Relaxed surfaces of BiSc4O5 (I-4m2)

Miller indices refer to the conventional cell with roughly a = 3.6 Å, c = 22.7 Å. A slab's termination, or an adsorbate's site, needn't be the most stable one. Unless it was free, the lattice is the bulk crystal's, which may come from another functional.

A (101) slab (6 Bi, 30 O and 24 Sc atoms), relaxed in r2SCAN with the first 22 atoms held:
60
Lattice="7.205 0 0 -1.8013 11.5571 0 0 0 25.5754" pbc="T T F"
Bi 1.801 10.996 11.008
Bi 5.404 10.996 11.008
O 1.801 2.494 11.491
O 5.404 2.494 11.491
Sc 0 3.684 11.678
Sc 3.603 3.684 11.678
O 1.801 5.077 11.898
O 5.404 5.077 11.898
O 1.801 7.659 12.306
O 5.404 7.659 12.306
Sc 0 8.512 12.44
Sc 3.603 8.512 12.44
Sc 1.801 1.361 13.135
Sc 5.404 1.361 13.135
O 0 2.534 13.32
O 3.603 2.534 13.32
Sc 1.801 6.189 13.897
Sc 5.404 6.189 13.897
O 0 7.058 14.034
O 3.603 7.058 14.034
Bi 1.801 10.434 14.567
Bi 5.404 10.434 14.567
O 1.795 3.379 7.923
O 5.412 3.389 7.936
Bi 5.404 11.239 7.967
Sc 0.006 4.145 8.319
Sc 3.6 4.092 8.351
O 5.394 7.686 8.539
O 1.805 7.988 8.459
Sc -0.061 8.666 8.792
Sc 3.659 8.683 8.803
Sc 5.454 1.852 9.549
Sc 1.752 1.848 9.552
O 3.603 2.64 9.696
O 0.035 5.486 9.708
O 0.001 2.798 9.772
O 3.577 5.389 9.785
Sc 5.403 6.582 10.438
Sc 1.8 6.585 10.453
O 3.6 7.832 10.542
O -0.001 7.86 10.546
O 1.781 1.871 15.144
O 5.451 1.931 15.152
O 2.005 4.46 15.17
O 5.087 4.581 15.192
Sc 3.603 2.984 15.267
Sc 0.042 2.91 15.487
Sc 0.012 8.271 15.756
O 1.631 7.011 15.95
Sc 3.535 7.784 16.128
O 5.568 7.196 16.188
Sc 1.887 0.701 16.719
Sc 5.355 0.75 16.727
Sc 1.757 5.316 16.914
Sc 5.404 5.378 16.95
O 3.61 1.845 17.017
O 0.026 1.457 17.07
O -0.033 4.445 17.11
O 3.566 5.941 17.45
Bi 1.878 9.864 17.734

A (101) slab (3 Bi, 15 O and 12 Sc atoms), relaxed in r2SCAN with the first 10 atoms held:
30
Lattice="3.6025 0 0 -1.8013 11.5571 0 0 0 25.0933" pbc="T T F"
O 1.801 2.494 11.008
Sc 0 3.684 11.196
O 1.801 5.077 11.416
O 1.801 7.659 11.823
Sc 0 8.512 11.958
Sc 1.801 1.361 12.653
O 0 2.534 12.838
Sc 1.801 6.189 13.415
O 0 7.058 13.552
Bi 1.801 10.434 14.085
O 1.801 2.974 7.299
Sc 0 4.138 7.7
O 1.801 8.321 8.035
O 1.801 5.289 8.398
Sc 0 8.975 8.522
Sc 1.801 1.963 9.036
O 0 2.993 9.263
Sc 1.801 6.645 9.851
O 0 7.583 9.968
Bi 1.801 11.044 10.239
O 1.801 1.892 14.652
Sc 0 3.009 14.827
O 1.801 4.498 14.865
O 1.801 7.149 15.356
Sc 0 8.022 15.596
Sc 1.801 0.972 16.419
O 0 2.054 16.612
Sc 1.801 5.619 16.564
O 0 6.202 17.058
Bi 1.801 10.072 17.339

A (103) slab (8 Bi, 40 O and 32 Sc atoms), relaxed in r2SCAN with the first 28 atoms held:
80
Lattice="7.205 0 0 -1.8013 12.6302 0 0 0 27.9245" pbc="T T F"
O 1.801 1.255 12.03
O 5.404 1.255 12.03
Sc 1.801 5.663 12.123
Sc 5.404 5.663 12.123
Sc 0 2.343 12.545
Sc 3.603 2.343 12.545
O 0 6.458 12.5
O 3.603 6.458 12.5
O 1.801 3.618 13.148
O 5.404 3.618 13.148
Sc 0 12.334 13.288
Sc 3.603 12.334 13.288
O 0 0.777 13.796
O 3.603 0.777 13.796
Bi 1.801 9.548 13.962
Bi 5.404 9.548 13.962
O 1.801 5.981 14.267
O 5.404 5.981 14.267
Sc 0 6.761 14.636
Sc 3.603 6.761 14.636
O 0 12.344 15.286
O 3.603 12.344 15.286
Sc 1.801 4.122 15.38
Sc 5.404 4.122 15.38
Sc 0 0.802 15.801
Sc 3.603 0.802 15.801
O 0 4.917 15.756
O 3.603 4.917 15.756
O 5.461 8.706 7.663
O 1.858 8.895 7.661
Bi 5.394 12.316 7.84
Sc 0.017 9.651 8.142
Sc 3.703 9.655 8.131
O 5.22 2.865 8.543
O 1.671 2.929 8.571
Sc -0.274 3.704 8.997
Sc 3.374 3.762 9.072
Sc 5.48 7.243 9.199
Sc 1.889 7.29 9.217
O 0.054 8.087 9.444
O 3.662 8.11 9.451
O 5.86 5.284 9.747
O 2.312 5.355 9.817
Sc 1.676 1.339 9.969
Sc 5.324 1.302 9.976
Bi 1.787 11.262 10.39
O -0.092 2.427 10.483
O 3.522 2.4 10.478
Bi 5.407 11.085 10.682
O 1.811 7.612 11.174
O 5.414 7.561 11.167
Sc 0.008 8.411 11.583
Sc 3.625 8.407 11.588
O 1.794 2.13 16.253
O 5.411 2.153 16.258
Sc 0.004 10.84 16.685
Sc 3.6 10.84 16.686
O 1.802 11.897 17.109
O 5.404 11.874 17.113
Bi 1.797 8.126 17.157
Bi 5.399 8.04 17.413
O 1.8 4.49 17.452
O 5.404 4.548 17.528
Sc 0.029 5.174 17.948
Sc 3.573 5.166 17.949
Sc 1.793 2.565 18.407
Sc 5.411 2.585 18.405
O 0.015 10.834 18.692
O 3.588 10.838 18.694
O 0.006 3.315 18.901
O 3.596 3.291 18.888
O 1.784 0.699 19.171
O 5.42 0.709 19.162
Sc 5.404 12.034 19.169
Sc 1.805 12.115 19.176
Bi 1.804 6.982 20.035
Sc 0.064 9.632 20.167
Sc 3.542 9.632 20.167
O 5.405 10.383 20.6
O 1.803 10.599 20.631

A (1 1 10) slab (7 Bi, 35 O and 28 Sc atoms), relaxed in r2SCAN with the first 30 atoms held:
70
Lattice="5.0947 0 0 0 17.104 0 0 0 25.5943" pbc="T T F"
Sc 2.547 0.972 10.897
O 3.821 16.323 10.85
O 1.274 2.861 11.097
O 1.274 6.287 11.102
Sc 2.547 8.028 11.136
Bi 2.547 11.413 11.097
Sc 2.547 14.799 11.058
O 1.274 16.54 11.092
Sc 2.547 4.751 11.297
O 3.821 6.503 11.344
O 1.274 14.426 12.551
Sc 0 16.179 12.597
O 3.821 0.964 12.797
O 3.821 4.39 12.802
Sc 0 6.131 12.836
Bi 0 9.516 12.797
Sc 0 12.902 12.758
O 3.821 14.643 12.792
Sc 0 2.854 12.997
O 1.274 4.606 13.044
O 3.821 12.53 14.251
Sc 2.547 14.282 14.297
O 1.274 2.493 14.503
Sc 2.547 4.234 14.537
Bi 2.547 7.619 14.497
Sc 2.547 11.005 14.458
O 1.274 12.746 14.492
O 1.274 16.171 14.497
Sc 2.547 0.957 14.697
O 3.821 2.709 14.744
O 4.305 2.99 7.322
Bi 2.853 15.054 7.718
Sc 2.843 1.717 7.812
Sc 3.42 4.693 7.777
O 3.759 6.701 7.789
O 1.606 10.266 7.752
O 4.086 10.252 7.765
Sc 2.89 8.62 8.015
Sc 2.833 11.734 7.99
O 1.855 3.577 8.12
O 1.353 1.057 8.992
Sc 0.313 2.869 9.214
Sc 0.305 9.993 9.243
O 1.371 8.153 9.321
Bi 0.108 13.316 9.404
Sc 0.037 16.626 9.385
O 3.917 1.429 9.472
O 4.181 4.588 9.61
Sc 4.922 6.738 9.639
O 3.932 8.527 9.728
O 3.932 10.505 15.866
Sc 4.922 12.294 15.956
O 4.181 14.444 15.985
O 3.917 0.5 16.122
Sc 0.037 2.406 16.209
Bi 0.108 5.716 16.19
O 1.371 10.879 16.273
Sc 0.305 9.04 16.351
Sc 0.313 16.163 16.38
O 1.353 0.871 16.602
O 1.855 15.456 17.475
Sc 2.833 7.298 17.604
Sc 2.89 10.413 17.58
Sc 2.843 0.212 17.782
O 1.606 8.767 17.843
O 4.086 8.781 17.83
O 3.759 12.332 17.806
Sc 3.42 14.339 17.817
Bi 2.853 3.979 17.877
O 4.305 16.043 18.273

A (105) slab (4 Bi, 20 O and 16 Sc atoms), relaxed in r2SCAN with the first 20 atoms held:
40
Lattice="3.6025 0 0 -1.8013 14.5408 0 0 0 25.0085" pbc="T T F"
O 1.801 0.197 10.278
O 1.801 6.534 10.688
Sc 0 1.143 11.024
Sc 0 7.211 11.223
Bi 1.801 10.078 11.19
Sc 0 12.945 11.158
Sc 1.801 4.473 11.357
O 1.801 2.25 11.898
O 0 5.164 11.902
O 1.801 13.877 11.893
O 0 12.507 13.107
O 1.801 4.302 13.517
Sc 1.801 13.452 13.852
Bi 1.801 7.847 14.019
Sc 0 10.714 13.986
Sc 0 4.98 14.051
Sc 1.801 2.241 14.185
O 1.801 0.019 14.726
O 0 2.932 14.73
O 1.801 11.646 14.721
O 1.801 2.415 7.26
O 1.801 8.545 7.65
Sc 0 3.257 7.952
Sc 0 9.25 8.249
Bi 1.801 12.339 8.27
Sc 1.801 0.65 8.352
Sc 1.801 6.573 8.681
O 0 1.613 9.025
O 1.801 4.47 8.989
O 0 7.354 9.104
O 0 10.203 15.975
O 1.801 2.171 16.327
Sc 0 2.731 16.825
Sc 1.801 11.314 16.751
Sc 1.801 0.026 16.851
Bi 1.801 5.792 16.851
O 0 12.562 17.102
Sc 0 8.7 17.181
O 0 0.72 17.474
O 1.801 9.474 17.79
